Relaxed structures: GaAs/Al0.9375Ga0.0625As0.25P0.75 on GaAs(001)

Each layer is strained to the substrate's lattice, and an alloy is one quasirandom cell.

Bulk Al0.9375Ga0.0625As0.25P0.75, strained in its (001) plane (15 Al, 4 As, 1 Ga and 12 P atoms), relaxed in r2SCAN+rVV10:
32
Lattice="7.9917 0 0 0 7.9917 0 0 0 10.7365" pbc="T T T"
Al 4.044 7.989 0.65
Al 4.006 3.999 0.685
Al 7.983 4.037 0.719
Al 7.944 7.949 0.684
P 2.006 4.003 2.025
P 5.986 4.003 2.027
As 2.006 7.985 2.025
P 5.986 7.984 2.028
Al 5.994 1.999 3.336
Al 5.987 5.992 3.345
Al 1.998 2.038 3.389
Al 2.004 5.954 3.399
P 4.017 2.004 4.681
P 7.97 2.005 4.684
P 4.017 5.987 4.682
P 7.97 5.987 4.685
Al 7.946 0 6
Al 4.047 4.002 6.003
Al 7.94 3.996 6.012
Ga 4.038 7.985 5.997
As 2.005 4.004 7.365
P 5.987 4.003 7.372
As 2.001 7.985 7.371
P 5.988 7.985 7.373
Al 5.952 2.004 8.678
Al 5.989 5.988 8.712
Al 2.044 2 8.759
Al 2.002 5.992 8.793
P 4.021 2.006 10.082
As 7.97 2.005 10.076
P 4.019 5.986 10.078
P 7.969 5.986 10.074

A superlattice of the two layers (23 Al, 29 As, 25 Ga and 19 P atoms), relaxed in r2SCAN:
96
Lattice="7.9917 0 0 0 7.9917 0 0 0 33.0578" pbc="T T T"
Ga 0.002 0.001 0.676
Ga 3.994 0.003 0.683
Ga 4.003 3.991 0.697
Ga 7.984 3.995 0.69
As 1.996 0.001 2.098
As 5.995 0.002 2.097
As 1.996 3.994 2.101
As 5.995 3.994 2.115
Ga 1.996 1.997 3.515
Ga 5.995 1.994 3.519
Ga 1.997 5.994 3.512
Ga 5.994 5.997 3.516
As 0.001 1.996 4.934
As 3.995 1.996 4.932
As 0.001 5.995 4.931
As 3.995 5.995 4.93
Ga 3.995 -0.001 6.35
Ga 0 3.996 6.349
Ga 3.995 3.996 6.347
Ga 0.001 7.991 6.351
As 1.998 -0.001 7.764
As 5.993 -0.001 7.764
As 1.998 3.996 7.764
As 5.993 3.996 7.764
Ga 1.998 1.997 9.179
Ga 5.994 1.997 9.18
Ga 1.998 5.994 9.18
Ga 5.993 5.994 9.181
As 0.001 1.996 10.595
As 3.995 1.996 10.594
As 0.001 5.995 10.595
As 3.995 5.995 10.596
Ga 0 0 12.014
Ga 3.996 0 12.014
Ga 0.003 3.996 12.007
Ga 3.992 3.995 12.007
As 1.998 0 13.432
As 5.994 0 13.431
As 1.998 3.995 13.429
As 5.993 3.995 13.412
Ga 5.995 2.008 14.839
Ga 1.999 5.993 14.847
Ga 5.993 5.983 14.835
Ga 1.996 1.998 14.85
As 4.001 2.008 16.263
As 7.986 2.008 16.263
As 4.001 5.984 16.263
As 7.986 5.983 16.262
Al 4.036 0.001 17.657
Al 7.951 0 17.655
Al 0.001 3.996 17.695
Al 3.994 3.995 17.695
As 1.996 0.002 19.026
P 5.995 0.002 19.011
P 1.997 3.994 19.032
P 5.994 3.994 19.01
Al 5.994 2 20.335
Al 5.997 5.992 20.329
Al 1.997 2.037 20.398
Al 1.994 5.955 20.392
P 4.019 2.005 21.682
P 7.967 2.005 21.688
P 4.019 5.987 21.664
P 7.968 5.987 21.686
Al 7.945 0 23.002
Al 4.048 4.006 22.998
Al 7.939 3.997 23.014
Ga 4.041 7.982 22.993
As 2.006 4.006 24.366
P 5.985 4.005 24.371
As 2.002 7.984 24.37
P 5.988 7.984 24.372
Al 5.951 2.004 25.678
Al 5.989 5.988 25.713
Al 2.046 2 25.761
Al 2.003 5.993 25.795
P 4.024 2.005 27.084
As 7.968 2.004 27.078
P 4.021 5.987 27.08
P 7.967 5.987 27.076
Al 4.011 4 28.424
Al 7.939 7.948 28.426
Al 4.049 7.988 28.392
Al 7.979 4.038 28.457
P 2.007 4.005 29.752
P 5.986 4.004 29.776
As 2.007 7.984 29.758
P 5.985 7.983 29.781
Al 1.998 2.042 31.11
Al 5.994 2.002 31.09
Al 2.008 5.951 31.126
Al 5.984 5.99 31.106
P 4.001 2.006 32.415
P 7.987 2.006 32.412
P 4.001 5.985 32.434
P 7.987 5.985 32.416
